Relaxed structures: Sn(100) on HfC(110) (rock salt structure)

The metal film is strained to fit the substrate, and the learned potential PET-MAD placed it. DFT then relaxed the substrate's upper half and the film's two nearest planes, with the rest of the film rigid.

The strained film alone (40 Sn atoms), relaxed in r2SCAN+rVV10:
40
Lattice="3.2741 4.6302 0 -13.0963 9.2605 0 0 0 28.9607" pbc="T T F"
Sn -0.235 2.619 14.366
Sn -8.076 8.21 14.441
Sn -2.86 4.453 14.461
Sn -5.451 6.361 14.516
Sn -10.709 10.029 14.569
Sn 0.57 5.518 14.7
Sn -2.065 7.348 14.691
Sn -4.627 9.255 14.704
Sn -7.286 11.131 14.687
Sn -9.918 12.941 14.673
Sn 0.073 2.4 17.334
Sn -2.542 4.254 17.415
Sn -5.158 6.112 17.446
Sn -7.769 7.978 17.392
Sn 2.604 4.087 17.528
Sn -0.022 5.947 17.547
Sn -5.261 9.677 17.541
Sn -10.375 9.822 17.485
Sn -7.866 11.518 17.527
Sn -2.645 7.807 17.551
Sn -0.424 2.765 20.44
Sn -3.043 4.617 20.44
Sn 0.558 5.543 20.44
Sn -5.663 6.469 20.44
Sn -2.061 7.395 20.44
Sn -8.282 8.321 20.44
Sn -4.68 9.247 20.44
Sn -10.901 10.173 20.44
Sn -7.3 11.099 20.44
Sn -9.919 12.951 20.44
Sn 0.231 2.302 23.374
Sn -2.388 4.154 23.374
Sn 2.523 4.154 23.374
Sn -5.008 6.006 23.374
Sn -0.097 6.006 23.374
Sn -7.627 7.858 23.374
Sn -2.716 7.858 23.374
Sn -10.246 9.71 23.374
Sn -5.335 9.71 23.374
Sn -7.954 11.562 23.374

The substrate's slab alone (30 C and 30 Hf atoms), relaxed in r2SCAN+rVV10:
60
Lattice="3.2741 4.6302 0 -13.0963 9.2605 0 0 0 28.9607" pbc="T T F"
C -3.274 2.315 5.5
C 0 2.315 5.5
C -9.822 6.945 5.5
C -6.548 6.945 5.5
C -3.274 6.945 5.5
C -9.822 11.575 5.5
Hf 0 0.001 5.58
Hf -6.548 4.631 5.58
Hf -3.274 4.631 5.58
Hf 0 4.631 5.58
Hf -9.822 9.261 5.58
Hf -6.548 9.261 5.58
C -4.911 4.631 7.022
C -1.637 4.631 7.022
C 1.637 4.631 7.022
C -11.46 9.261 7.022
C -8.186 9.261 7.022
C -4.911 9.261 7.022
Hf -1.637 2.316 7.056
Hf 1.637 2.316 7.056
Hf -8.185 6.946 7.056
Hf -4.911 6.946 7.056
Hf -1.637 6.946 7.056
Hf -8.185 11.576 7.056
Hf 0 0 8.716
C -3.274 2.315 8.716
C 0 2.315 8.716
Hf -6.548 4.63 8.716
Hf -3.274 4.63 8.716
Hf 0 4.63 8.716
C -9.822 6.945 8.716
C -6.548 6.945 8.716
C -3.274 6.945 8.716
Hf -9.822 9.261 8.716
Hf -6.548 9.261 8.716
C -9.822 11.576 8.716
Hf -1.637 2.316 10.376
Hf 1.637 2.316 10.376
C -4.911 4.631 10.41
C -1.637 4.631 10.41
C 1.637 4.631 10.41
Hf -8.186 6.946 10.376
Hf -4.911 6.946 10.376
Hf -1.637 6.946 10.376
C -11.459 9.262 10.41
C -8.185 9.262 10.41
C -4.911 9.262 10.41
Hf -8.186 11.576 10.376
Hf 0 0.001 11.852
C -3.274 2.315 11.931
C 0 2.315 11.931
Hf -6.548 4.631 11.852
Hf -3.274 4.631 11.852
Hf 0 4.631 11.852
C -9.822 6.945 11.931
C -6.548 6.945 11.931
C -3.274 6.945 11.931
Hf -9.822 9.262 11.852
Hf -6.548 9.262 11.852
C -9.822 11.575 11.931

The strained film alone (40 Sn atoms), relaxed in r2SCAN+rVV10:
40
Lattice="3.2741 4.6302 0 -13.0963 9.2605 0 0 0 28.9607" pbc="T T F"
Sn -0.208 2.333 14.215
Sn -2.827 4.185 14.215
Sn 0.561 5.262 14.221
Sn -5.446 6.038 14.215
Sn -2.058 7.114 14.221
Sn -8.065 7.89 14.215
Sn -4.677 8.966 14.221
Sn -10.685 9.742 14.215
Sn -7.296 10.819 14.221
Sn -9.916 12.671 14.221
Sn 0.207 2.047 17.111
Sn -2.412 3.899 17.111
Sn 0.145 5.564 17.115
Sn -5.032 5.751 17.111
Sn -2.474 7.416 17.115
Sn -7.651 7.604 17.111
Sn -5.094 9.268 17.115
Sn -10.27 9.456 17.111
Sn -7.713 11.12 17.115
Sn -10.332 12.972 17.115
Sn -0.311 2.414 20.075
Sn -2.931 4.266 20.075
Sn 0.671 5.192 20.075
Sn -5.55 6.118 20.075
Sn -1.948 7.044 20.075
Sn -8.169 7.97 20.075
Sn -4.568 8.896 20.075
Sn -10.788 9.822 20.075
Sn -7.187 10.748 20.075
Sn -9.806 12.6 20.075
Sn 0.343 1.951 23.008
Sn -2.276 3.803 23.008
Sn 2.635 3.803 23.008
Sn -4.895 5.655 23.008
Sn 0.016 5.655 23.008
Sn -7.514 7.507 23.008
Sn -2.603 7.507 23.008
Sn -10.134 9.359 23.008
Sn -5.222 9.359 23.008
Sn -7.842 11.211 23.008
